Relaxed surfaces of BeAl5Ir8Ge2Cs2 (I4/mmm)

Miller indices refer to the conventional cell with roughly a = 4.2 Å, c = 36.5 Å. A slab's termination, or an adsorbate's site, needn't be the most stable one. Unless it was free, the lattice is the bulk crystal's, which may come from another functional.

A (001) slab (5 Al, 1 Be, 2 Cs, 2 Ge and 8 Ir atoms), relaxed in r2SCAN+rVV10:
18
Lattice="4.1513 0 0 0 4.1513 0 0 0 31.8109" pbc="T T F"
Cs 0 0 8.101
Ge 2.076 2.076 10.051
Ir 2.076 0 11.443
Ir 0 2.076 11.443
Al 0 0 12.857
Al 2.076 2.076 13.001
Ir 2.076 0 14.469
Ir 0 2.076 14.469
Al 0 0 15.905
Be 2.076 2.076 15.905
Ir 2.076 0 17.342
Ir 0 2.076 17.342
Al 2.076 2.076 18.81
Al 0 0 18.954
Ir 2.076 0 20.368
Ir 0 2.076 20.368
Ge 2.076 2.076 21.76
Cs 0 0 23.71

A (101) slab (15 Al, 3 Be, 6 Cs, 6 Ge and 24 Ir atoms), relaxed in r2SCAN+rVV10 with the first 18 atoms held:
54
Lattice="4.1513 0 0 -2.0757 18.4385 0 0 0 28.2207" pbc="T T F"
Cs 0 10.071 12.315
Ir 2.076 13.304 12.681
Al 0 14.709 12.84
Ir 2.076 16.311 13.022
Al 0 17.738 13.183
Ir 0 0.725 13.345
Al 2.076 2.328 13.527
Ir 0 3.733 13.686
Cs 2.076 6.965 14.052
Ge 2.076 11.68 14.586
Ir 0 13.07 14.744
Al 2.076 14.616 14.919
Ir 0 16.078 15.084
Be 2.076 17.504 15.246
Ir 2.076 0.492 15.408
Al 0 1.953 15.573
Ir 2.076 3.499 15.748
Ge 0 4.889 15.906
Cs 0 11.932 7.13
Cs 2.076 6.392 8.632
Al 0 15.404 8.594
Ir 2.076 14.062 8.672
Al 0 18.237 8.889
Ir 2.076 16.84 8.981
Al 2.076 2.631 9.244
Ir 0 1.141 9.293
Ir 0 3.922 9.623
Ge 2.076 12.27 10.368
Ir 0 13.601 10.597
Al 2.076 15.155 10.842
Ir 0 16.573 10.997
Be 2.076 17.98 11.1
Ir 2.076 0.933 11.316
Al 0 2.354 11.484
Ir 2.076 3.925 11.596
Ge 0 5.288 11.682
Cs 0 9.788 16.836
Ir 2.076 12.879 16.819
Al 0 14.296 16.933
Ir 2.076 15.848 17.105
Al 0 17.271 17.246
Ir 0 0.255 17.43
Al 2.076 1.803 17.601
Ir 0 3.207 17.817
Cs 2.076 6.227 18.677
Ir 0 12.905 18.914
Ge 2.076 11.728 19.108
Ir 0 15.706 19.137
Be 2.076 17.025 19.305
Al 2.076 14.392 19.35
Ir 0 18.344 19.44
Ir 2.076 2.668 19.853
Al 0 1.119 19.962
Ge 0 3.75 20.326

A (100) slab (30 Al, 6 Be, 12 Cs, 12 Ge and 48 Ir atoms), relaxed in r2SCAN+rVV10 with the first 54 atoms held:
108
Lattice="4.1513 0 0 0 36.6426 0 0 0 28.834" pbc="T T F"
Be 0 0 12.341
Ir 2.076 1.435 12.341
Al 0 2.906 12.341
Ir 2.076 4.462 12.341
Ge 0 5.861 12.341
Cs 0 10.606 12.341
Ir 2.076 13.859 12.341
Al 0 15.273 12.341
Ir 2.076 16.886 12.341
Al 0 18.321 12.341
Ir 2.076 19.757 12.341
Al 0 21.37 12.341
Ir 2.076 22.784 12.341
Cs 0 26.037 12.341
Ge 0 30.782 12.341
Ir 2.076 32.18 12.341
Al 0 33.737 12.341
Ir 2.076 35.207 12.341
Al 2.076 0 14.417
Ir 0 1.435 14.417
Al 2.076 3.048 14.417
Ir 0 4.462 14.417
Cs 2.076 7.715 14.417
Ge 2.076 12.46 14.417
Ir 0 13.859 14.417
Al 2.076 15.415 14.417
Ir 0 16.886 14.417
Be 2.076 18.321 14.417
Ir 0 19.757 14.417
Al 2.076 21.227 14.417
Ir 0 22.784 14.417
Ge 2.076 24.182 14.417
Cs 2.076 28.927 14.417
Ir 0 32.18 14.417
Al 2.076 33.594 14.417
Ir 0 35.207 14.417
Be 0 0 16.493
Ir 2.076 1.435 16.493
Al 0 2.906 16.493
Ir 2.076 4.462 16.493
Ge 0 5.861 16.493
Cs 0 10.606 16.493
Ir 2.076 13.859 16.493
Al 0 15.273 16.493
Ir 2.076 16.886 16.493
Al 0 18.321 16.493
Ir 2.076 19.757 16.493
Al 0 21.37 16.493
Ir 2.076 22.784 16.493
Cs 0 26.037 16.493
Ge 0 30.782 16.493
Ir 2.076 32.18 16.493
Al 0 33.737 16.493
Ir 2.076 35.207 16.493
Ge 0 5.246 7.828
Ge 0 31.397 7.828
Al 0 2.59 7.892
Al 0 34.052 7.892
Be 0 0 8.25
Ir 2.076 4.117 8.173
Ir 2.076 32.526 8.173
Ir 2.076 1.325 8.271
Ir 2.076 35.318 8.271
Cs 2.076 7.533 9.729
Cs 2.076 29.109 9.729
Ge 2.076 12.914 10.013
Al 2.076 15.651 9.991
Al 2.076 20.992 9.991
Ge 2.076 23.728 10.013
Ir 0 14.103 10.247
Ir 0 22.539 10.247
Al 2.076 0 10.329
Ir 0 1.432 10.307
Al 2.076 2.99 10.309
Ir 0 4.408 10.255
Ir 0 16.965 10.308
Be 2.076 18.321 10.311
Ir 0 19.677 10.308
Ir 0 32.235 10.255
Al 2.076 33.652 10.309
Ir 0 35.21 10.307
Ir 0 1.402 18.503
Ir 0 4.266 18.456
Al 2.076 15.489 18.527
Ir 0 16.914 18.534
Ir 0 19.729 18.534
Al 2.076 21.154 18.527
Ir 0 32.377 18.456
Ir 0 35.241 18.503
Ir 0 13.916 18.594
Be 2.076 18.321 18.59
Ir 0 22.727 18.594
Al 2.076 0 18.717
Al 2.076 2.92 18.693
Ge 2.076 12.565 18.67
Ge 2.076 24.078 18.67
Al 2.076 33.722 18.693
Cs 2.076 6.652 19.636
Cs 2.076 29.991 19.636
Ir 2.076 14.15 20.558
Ir 2.076 16.944 20.569
Ir 2.076 19.698 20.569
Ir 2.076 22.493 20.558
Al 0 15.475 20.786
Al 0 18.321 20.82
Al 0 21.168 20.786
Cs 0 11.858 21.851
Cs 0 24.784 21.851

A (103) slab (15 Al, 3 Be, 6 Cs, 6 Ge and 24 Ir atoms), relaxed in r2SCAN+rVV10 with the first 23 atoms held:
54
Lattice="4.1513 0 0 -2.0757 19.3506 0 0 0 30.5751" pbc="T T F"
Al 0 17.561 13.022
Al 2.076 11.256 13.071
Cs 0 6.034 13.489
Ir 0 12.648 13.545
Ir 2.076 18.9 13.477
Be 2.076 14.007 14.007
Cs 2.076 2.629 14.524
Ir 2.076 9.114 14.536
Ir 0 15.366 14.468
Al 2.076 16.758 14.942
Al 0 10.453 14.991
Ir 0 18.232 15.443
Ir 2.076 11.98 15.51
Ge 0 0.206 15.893
Al 0 13.339 15.972
Ge 2.076 7.122 16.051
Ir 2.076 14.698 16.434
Ir 0 8.446 16.501
Al 2.076 9.92 17.002
Al 0 16.225 16.953
Cs 0 4.698 17.42
Ir 2.076 17.564 17.408
Ir 0 11.312 17.475
Ge 2.076 10.594 8.021
Ir 0 11.545 8.726
Al 2.076 13.085 8.953
Cs 0 7.749 9.115
Ir 0 14.151 9.737
Be 2.076 15.406 10.163
Ir 2.076 10.576 10.579
Ir 0 16.676 10.612
Al 2.076 18.022 10.751
Al 0 11.886 11.113
Ir 2.076 0.066 11.465
Ge 0 1.27 11.633
Ir 2.076 13.341 11.627
Ge 2.076 8.538 12.039
Al 0 14.697 12.104
Ir 0 9.811 12.545
Ir 2.076 16.053 12.552
Be 2.076 12.612 17.957
Ir 2.076 7.916 18.381
Ir 0 13.982 18.356
Cs 2.076 1.139 18.647
Al 2.076 15.321 18.809
Al 0 9.127 19.042
Ir 2.076 10.617 19.375
Ir 0 16.774 19.395
Ge 2.076 17.993 19.923
Al 0 11.871 20.041
Ir 2.076 13.251 20.261
Al 0 14.558 20.966
Ir 2.076 15.872 21.174
Cs 0 17.559 23.176

A (102) slab (30 Al, 6 Be, 12 Cs, 12 Ge and 48 Ir atoms), relaxed in r2SCAN+rVV10 with the first 53 atoms held:
108
Lattice="4.1513 0 0 0 37.5715 0 0 0 31.5262" pbc="T T F"
Al 0 13.061 12.86
Al 0 31.985 12.892
Cs 2.076 5.231 13.215
Ir 2.076 14.634 13.217
Ir 2.076 33.419 13.217
Al 0 16.034 13.534
Be 0 34.819 13.534
Ir 2.076 17.434 13.851
Cs 2.076 26.836 13.853
Ir 2.076 36.219 13.851
Al 0 0.082 14.176
Al 0 19.007 14.208
Ge 2.076 9.859 14.263
Ir 2.076 1.6 14.52
Ir 2.076 20.386 14.52
Ir 0 11.223 14.572
Ir 0 30.009 14.572
Ge 0 2.964 14.829
Al 2.076 12.741 14.916
Al 2.076 31.388 14.885
Ir 0 14.175 15.241
Cs 0 23.558 15.239
Ir 0 32.961 15.241
Be 2.076 15.575 15.558
Al 2.076 34.361 15.558
Cs 0 7.592 15.878
Ir 0 16.975 15.875
Ir 0 35.761 15.875
Al 2.076 18.409 16.2
Al 2.076 37.334 16.232
Ge 0 28.186 16.287
Ir 0 1.141 16.544
Ir 0 19.927 16.544
Ir 2.076 10.764 16.596
Ir 2.076 29.55 16.596
Al 0 12.143 16.909
Ge 2.076 21.291 16.853
Al 0 31.068 16.94
Cs 2.076 4.314 17.263
Ir 2.076 13.716 17.265
Ir 2.076 32.502 17.265
Al 0 15.116 17.583
Be 0 33.902 17.583
Ir 2.076 16.516 17.9
Cs 2.076 25.919 17.902
Ir 2.076 35.302 17.9
Al 0 36.736 18.225
Ge 2.076 8.942 18.312
Al 0 18.089 18.256
Ir 2.076 0.683 18.569
Ir 0 10.306 18.621
Ir 2.076 19.468 18.569
Ir 0 29.091 18.621
Ge 0 30.781 7.945
Ir 2.076 31.804 8.543
Al 0 33.359 8.603
Cs 2.076 28.07 9.328
Ir 2.076 34.502 9.27
Be 0 35.797 9.559
Al 0 0.875 9.862
Ir 2.076 37.099 9.881
Ge 2.076 11.493 9.972
Ir 2.076 2.322 10.457
Ge 0 3.534 10.476
Ir 0 12.524 10.536
Ir 0 31.039 10.489
Al 2.076 14.08 10.604
Al 2.076 32.398 10.881
Ir 0 33.9 11.234
Cs 0 8.83 11.325
Ir 0 15.232 11.255
Be 2.076 16.534 11.561
Al 2.076 35.295 11.569
Ir 0 17.854 11.87
Al 2.076 19.21 11.88
Ir 0 36.69 11.873
Ge 0 29.164 12.148
Al 2.076 0.641 12.211
Ir 0 2.04 12.506
Ir 2.076 11.727 12.528
Ir 0 20.666 12.453
Ge 2.076 21.881 12.489
Ir 2.076 30.488 12.525
Al 2.076 11.865 18.919
Ge 0 1.949 18.981
Al 2.076 30.441 19.041
Ir 0 32.002 19.226
Ir 0 13.266 19.251
Cs 0 22.515 19.489
Be 2.076 14.618 19.621
Al 2.076 33.352 19.728
Ir 0 34.764 19.836
Ir 0 16.01 19.883
Al 2.076 17.392 20.194
Al 2.076 36.194 20.376
Ir 2.076 10.058 20.548
Ir 0 37.527 20.47
Ir 0 18.896 20.629
Ge 2.076 20.167 21.021
Al 0 11.31 21.085
Cs 0 7.468 21.199
Ir 2.076 12.799 21.228
Al 0 14.093 21.784
Ir 2.076 15.487 21.851
Cs 2.076 1.903 22.225
Al 0 16.857 22.416
Ir 2.076 18.191 22.488
Cs 0 20.076 24.303

A (105) slab (15 Al, 3 Be, 6 Cs, 6 Ge and 24 Ir atoms), relaxed in r2SCAN+rVV10 with the first 31 atoms held:
54
Lattice="4.1513 0 0 -2.0757 21.0566 0 0 0 32.1017" pbc="T T F"
Cs 0 1.044 12.694
Al 0 9.803 12.885
Al 2.076 6.252 13.258
Ir 0 14.709 13.278
Ir 2.076 11.052 13.592
Ir 0 7.531 13.983
Ge 2.076 15.926 13.967
Ir 2.076 3.874 14.297
Al 0 12.455 14.387
Be 2.076 8.78 14.691
Al 0 5.105 14.994
Ir 2.076 13.686 15.084
Ge 2.076 1.634 15.414
Ir 0 10.029 15.398
Ir 2.076 6.508 15.789
Ir 0 2.851 16.103
Al 2.076 11.309 16.123
Cs 2.076 20.054 16.306
Al 0 7.757 16.497
Cs 0 16.516 16.688
Al 2.076 4.205 16.871
Ir 0 12.663 16.89
Ir 2.076 9.006 17.204
Ir 0 5.485 17.595
Ge 2.076 13.88 17.58
Ir 2.076 1.828 17.91
Al 0 10.409 17.999
Be 2.076 6.734 18.303
Al 0 3.058 18.606
Ir 2.076 11.64 18.696
Ir 0 7.983 19.01
Ge 2.076 6.582 8.173
Cs 0 3.612 8.727
Ir 0 7.381 9.047
Al 2.076 8.866 9.521
Ir 0 9.753 10.491
Ir 2.076 6.053 10.674
Be 2.076 10.904 11.166
Al 0 7.234 11.449
Ge 2.076 3.776 11.722
Ir 0 12.091 11.865
Ir 2.076 8.562 12.204
Al 2.076 13.408 12.363
Ir 0 4.926 12.472
Ir 2.076 4.433 19.316
Al 2.076 9.197 19.666
Al 0 5.554 20.21
Cs 0 14.394 20.442
Ir 0 10.521 20.512
Ir 2.076 6.865 20.693
Ge 2.076 11.61 21.25
Al 0 8.025 21.649
Ir 2.076 9.281 22.086
Cs 0 10.55 24.354

A (211) slab (30 Al, 6 Be, 12 Cs, 12 Ge and 48 Ir atoms), relaxed in r2SCAN+rVV10 with the first 39 atoms held:
108
Lattice="9.2827 0 0 2.7848 18.3448 0 0 0 27.2648" pbc="T T F"
Cs 7.426 10.874 11.658
Ge 7.426 6.135 11.898
Al 7.426 3.184 12.048
Ir 2.785 4.738 11.969
Ir 2.785 1.715 12.122
Be 7.426 0.282 12.195
Al 10.211 15.724 12.342
Ir 5.57 17.193 12.268
Ir 5.57 14.17 12.421
Ge 10.211 12.773 12.491
Cs 10.211 8.034 12.732
Ir 5.57 4.785 12.896
Ir 5.57 1.762 13.049
Al 0.928 3.373 12.968
Al 0.928 0.329 13.122
Ir 8.354 17.24 13.195
Ir 8.354 14.217 13.348
Al 3.713 15.629 13.276
Cs 3.713 10.968 13.512
Ir 8.354 4.832 13.823
Ge 3.713 6.229 13.752
Al 3.713 3.278 13.902
Be 3.713 0.376 14.049
Ir 8.354 1.809 13.976
Ir 11.139 17.287 14.122
Al 6.498 15.818 14.196
Ge 6.498 12.867 14.346
Ir 11.139 14.264 14.275
Cs 6.498 8.128 14.586
Al 6.498 3.467 14.822
Ir 1.857 4.879 14.75
Ir 1.857 1.856 14.903
Al 6.498 0.423 14.976
Ir 4.641 17.334 15.049
Al 9.283 15.723 15.13
Ir 4.641 14.311 15.202
Cs 9.283 11.062 15.367
Ge 9.283 6.323 15.607
Ir 4.641 4.926 15.677
Cs 8.738 6.668 7.337
Cs 2.251 11.783 8.025
Ge 5.496 5.621 8.142
Ir 1.229 4.126 8.375
Al 5.431 2.911 8.47
Ir 1.009 1.449 8.619
Ge 8.26 12.803 8.795
Ir 4.019 14.385 8.802
Al 8.209 15.595 8.766
Ir 3.797 17.086 8.757
Be 5.383 0.107 8.88
Al 8.386 3.068 9.17
Ir 3.676 4.537 9.156
Al 8.324 0.127 9.282
Ir 3.672 1.515 9.363
Al 11.174 15.534 9.471
Ir 6.459 17.096 9.502
Ir 6.458 14.053 9.621
Ge 1.803 5.97 9.999
Ir 6.555 4.563 10.055
Ir 6.537 1.599 10.228
Al 1.849 3.024 10.344
Be 1.832 0.186 10.417
Ir 9.321 17.103 10.368
Ir 9.34 14.136 10.507
Cs 4.641 7.928 10.612
Ge 4.592 12.703 10.612
Al 4.635 15.704 10.634
Ir 9.237 4.652 10.983
Al 4.643 3.257 11.107
Ir 9.234 1.637 11.228
Al 4.648 0.232 11.275
Ir 2.745 14.148 11.436
Al 7.427 15.552 11.416
Ir 2.736 17.176 11.371
Ir 4.678 1.894 15.781
Al 9.279 3.358 15.755
Ir 7.46 17.393 15.926
Be 9.328 0.48 15.969
Ir 7.416 14.366 16.147
Al 2.781 15.932 16.052
Ge 2.77 13.012 16.328
Al 2.798 3.427 16.56
Ir 7.394 4.929 16.672
Al 2.788 0.521 16.77
Ir 7.399 1.934 16.793
Cs 2.777 8.117 16.77
Al 5.58 15.95 16.856
Ir 10.183 17.465 16.935
Ir 10.168 14.493 17.143
Ir 1.05 4.94 17.459
Cs 5.614 11.293 17.584
Be 5.489 0.569 17.691
Ir 0.95 1.993 17.677
Al 5.583 3.378 17.695
Ge 5.481 6.122 17.708
Ir 3.733 17.504 17.816
Ir 3.835 14.574 17.945
Al 8.362 16.139 17.991
Ir 3.555 4.763 18.342
Ge 8.262 13.425 18.308
Al 8.525 3.585 18.375
Ir 3.721 1.985 18.465
Al 8.452 0.619 18.601
Ir 6.502 17.596 18.608
Al 11.302 16.015 18.694
Ir 6.333 14.833 18.785
Cs 8.564 7.119 19.461
Cs 2.06 12.664 20.21

A (213) slab (30 Al, 6 Be, 12 Cs, 12 Ge and 48 Ir atoms), relaxed in r2SCAN+rVV10 with the first 44 atoms held:
108
Lattice="9.2827 0 0 -0.9283 18.5318 0 0 0 28.3104" pbc="T T F"
Ir 0 5.109 12.108
Cs 7.426 11.322 12.103
Ir 5.57 17.671 12.077
Al 4.641 3.711 12.321
Al 0.928 16.217 12.298
Ir 5.57 14.678 12.531
Ir 0 2.117 12.563
Ge 0.928 13.295 12.742
Al 4.641 0.697 12.779
Ge 7.426 6.631 12.816
Ir 2.785 5.249 13.026
Ir 8.354 17.81 12.994
Al 3.713 16.215 13.237
Al 7.426 3.71 13.26
Ir 8.354 14.818 13.449
Ir 2.785 2.256 13.481
Cs 0.928 8.604 13.455
Be 7.426 0.837 13.696
Ir 5.57 5.388 13.944
Cs 3.713 11.601 13.938
Ir 1.857 17.95 13.912
Al 6.498 16.496 14.133
Al 0.928 3.99 14.156
Ir 5.57 2.396 14.398
Ir 1.857 14.957 14.367
Al 0.928 0.976 14.614
Ge 6.498 13.574 14.577
Ge 3.713 6.91 14.651
Ir 4.641 18.089 14.83
Ir 8.354 5.528 14.861
Al 3.713 3.989 15.095
Al 0 16.494 15.072
Ir 8.354 2.535 15.316
Cs 6.498 8.883 15.29
Ir 4.641 15.097 15.285
Be 3.713 1.116 15.532
Ir 7.426 18.229 15.747
Ir 1.857 5.667 15.779
Cs 0 11.88 15.773
Al 6.498 4.269 15.991
Al 2.785 16.775 15.968
Ir 1.857 2.675 16.234
Ir 7.426 15.236 16.202
Ge 2.785 13.853 16.413
Cs 3.499 0.486 7.293
Cs 8.691 7.43 8.505
Ir 7.518 4.096 8.574
Be 9.128 0.114 8.662
Al 8.29 15.807 8.729
Ge 5.574 5.483 8.884
Ir 7.364 1.51 8.995
Ge 8.273 13.068 8.966
Ir 6.486 17.289 9.385
Ir 0.873 4.414 9.469
Al 5.441 2.943 9.568
Al 1.82 15.732 9.703
Ir 6.502 14.422 9.825
Ir 1.008 1.664 9.881
Be 5.628 0.313 10.135
Ir 3.716 4.668 10.201
Ir 0.096 17.423 10.223
Al 4.576 16.008 10.337
Al 8.364 3.266 10.609
Ge 4.578 13.26 10.659
Ir 0.023 14.415 10.683
Ir 3.674 1.74 10.759
Ge 1.863 6.17 10.869
Al 8.376 0.423 10.965
Ir 2.799 17.542 11.123
Ir 6.532 4.932 11.169
Cs 4.653 8.2 11.196
Al 7.458 16.006 11.424
Al 1.905 3.401 11.457
Ir 2.774 14.546 11.602
Ir 6.486 1.968 11.709
Be 1.858 0.538 11.824
Al 6.489 1.256 16.472
Ge -0.026 7.221 16.523
Ir 0.943 18.392 16.622
Ir 4.613 5.81 16.758
Al 5.551 16.871 16.765
Al -0.019 4.201 16.903
Ir 4.601 2.791 17.131
Ir 0.955 15.406 17.164
Be -0.002 1.377 17.402
Ir 3.713 18.524 17.555
Ir 7.397 5.919 17.677
Al 8.314 17.121 17.741
Al 2.781 4.499 17.887
Cs 2.636 8.918 17.852
Cs 5.586 12.269 17.933
Ir 3.831 15.601 17.951
Ir 7.388 2.911 18.068
Ge 5.634 7.397 18.271
Al 2.869 1.544 18.416
Ir 0.816 5.922 18.432
Ge 8.284 14.418 18.446
Ir 7.384 0.052 18.452
Al 5.599 4.45 18.615
Al 2.014 17.14 18.736
Ir 6.294 15.85 18.759
Ir 0.942 3.05 18.909
Ir 0.98 0.235 19.296
Al 8.429 4.632 19.576
Ir -0.01 16.226 19.745
Al 8.437 1.703 19.95
Cs 8.358 8.281 20.454
Cs 2.395 14.07 20.585

A (116) slab (25 Al, 5 Be, 10 Cs, 10 Ge and 40 Ir atoms), relaxed in r2SCAN+rVV10 with the first 33 atoms held:
90
Lattice="5.8709 0 0 0 20.3279 0 0 0 30.228" pbc="T T F"
Cs 0 3.139 12.853
Ir 1.468 13.312 12.857
Ir 4.403 13.312 12.857
Al 0 17.86 13.415
Al 0 11.222 13.481
Al 2.935 11.35 13.543
Al 2.935 17.989 13.477
Cs 2.935 5.744 14.105
Ir 1.468 15.899 14.101
Ir 4.403 15.899 14.101
Ir 1.468 9.312 14.192
Ir 4.403 9.312 14.192
Ge 0 0.196 14.695
Al 0 13.97 14.802
Be 2.935 13.97 14.802
Ge 0 7.415 14.909
Ir 1.468 18.627 15.412
Ir 4.403 18.627 15.412
Cs 2.935 1.867 15.499
Ir 1.468 12.04 15.503
Ir 4.403 12.04 15.503
Al 2.935 9.95 16.127
Al 2.935 16.589 16.061
Al 0 16.717 16.123
Al 0 10.079 16.189
Ir 1.468 14.627 16.747
Ir 4.403 14.627 16.747
Cs 0 4.472 16.751
Ir 1.468 8.04 16.837
Ir 4.403 8.04 16.837
Ge 2.935 19.252 17.341
Be 0 12.698 17.448
Al 2.935 12.698 17.448
Cs 2.935 0.211 7.147
Cs 2.935 8.582 8.222
Al 0 13.635 8.308
Al 2.935 13.699 8.335
Ge 0 2.151 9.044
Ir 1.473 11.856 9.006
Ir 4.398 11.856 9.006
Ge 0 9.943 9.591
Al 0 16.488 9.604
Be 2.935 16.356 9.886
Ir 1.549 0.86 10.248
Ir 4.321 0.86 10.248
Ir 1.471 14.613 10.159
Ir 4.4 14.613 10.159
Al 2.935 19.139 10.722
Al 0 19.347 10.816
Al 2.935 12.466 10.915
Al 0 12.595 10.921
Cs 0 6.885 11.301
Ir 1.463 17.223 11.408
Ir 4.408 17.223 11.408
Ir 1.465 10.533 11.571
Ir 4.406 10.533 11.571
Ge 2.935 1.539 12.166
Ge 2.935 8.642 12.248
Be 0 15.238 12.176
Al 2.935 15.25 12.17
Ir 1.467 19.88 12.784
Ir 4.404 19.88 12.784
Ge 2.935 6.146 17.765
Ir 1.466 10.795 18.075
Ir 4.404 10.795 18.075
Ir 1.472 17.358 18.073
Ir 4.399 17.358 18.073
Cs 0 0.6 18.457
Al 0 15.272 18.697
Al 2.935 15.422 18.741
Al 0 8.732 18.764
Al 2.935 8.875 18.804
Ir 1.47 13.323 19.348
Ir 4.401 13.323 19.348
Ir 1.466 6.934 19.575
Ir 4.405 6.934 19.575
Be 2.935 11.342 20.042
Al 0 11.398 20.054
Ge 0 17.768 20.066
Ge 0 5.41 20.603
Ir 1.478 9.532 20.654
Ir 4.393 9.532 20.654
Ir 1.442 15.861 20.672
Ir 4.429 15.861 20.672
Al 2.935 13.999 21.438
Al 0 13.947 21.519
Ir 1.58 11.966 21.845
Ir 4.29 11.966 21.845
Cs 2.935 17.904 22.769
Cs 2.935 7.237 22.897

A (112) slab (20 Al, 4 Be, 8 Cs, 8 Ge and 32 Ir atoms), relaxed in r2SCAN+rVV10 with the first 28 atoms held:
72
Lattice="5.8709 0 0 0 18.555 0 0 0 27.9513" pbc="T T F"
Ir 1.468 15.977 11.828
Ir 4.403 15.977 11.828
Ir 1.468 0.256 12.283
Ir 4.403 0.256 12.283
Cs 0 9.544 12.284
Ge 2.935 11.375 12.577
Ir 1.468 3.245 12.761
Ir 4.403 3.245 12.761
Al 0 14.152 13.022
Al 2.935 14.292 13.045
Al 0 17.162 13.505
Be 2.935 17.162 13.505
Al 2.935 1.476 13.964
Al 0 1.617 13.987
Ir 1.468 12.523 14.248
Ir 4.403 12.523 14.248
Ge 2.935 4.394 14.432
Cs 0 6.225 14.725
Ir 1.468 15.512 14.727
Ir 4.403 15.512 14.727
Cs 2.935 9.079 15.183
Ir 1.468 18.347 15.181
Ir 4.403 18.347 15.181
Ge 0 10.91 15.476
Ir 1.468 2.781 15.66
Ir 4.403 2.781 15.66
Al 2.935 13.687 15.921
Al 0 13.828 15.943
Cs 0 5.777 6.8
Ge 2.935 4.653 8.265
Al 0 2.306 8.351
Ir 1.577 13.738 8.537
Ir 4.294 13.738 8.537
Cs 2.935 10.469 8.579
Ir 1.389 16.507 9.054
Ir 4.482 16.507 9.054
Ir 1.491 0.649 9.423
Ir 4.38 0.649 9.423
Ge 0 12.122 9.468
Ir 1.469 3.626 9.792
Ir 4.402 3.626 9.792
Al 0 14.792 10.146
Al 2.935 14.795 10.188
Be 0 17.729 10.529
Al 2.935 17.602 10.613
Al 2.935 2.05 11.039
Al 0 1.881 11.055
Ir 1.485 12.998 11.326
Ir 4.386 12.998 11.326
Ge 0 4.811 11.396
Cs 2.935 6.644 11.495
Be 0 16.729 16.392
Al 2.935 16.727 16.414
Al 0 0.967 16.844
Al 2.935 1.135 16.831
Ir 1.475 12.024 17.187
Ir 4.396 12.024 17.187
Ge 0 3.894 17.349
Ir 1.46 15.045 17.68
Ir 4.411 15.045 17.68
Ir 1.461 17.884 18.126
Ir 4.41 17.884 18.126
Ge 2.935 10.469 18.309
Ir 1.406 2.167 18.463
Ir 4.465 2.167 18.463
Al 0 13.252 18.677
Al 2.935 13.355 18.686
Cs 0 8.826 18.761
Be 2.935 16.374 18.917
Al 0 16.324 19.236
Cs 2.935 4.927 19.367
Al 2.935 0.627 19.641
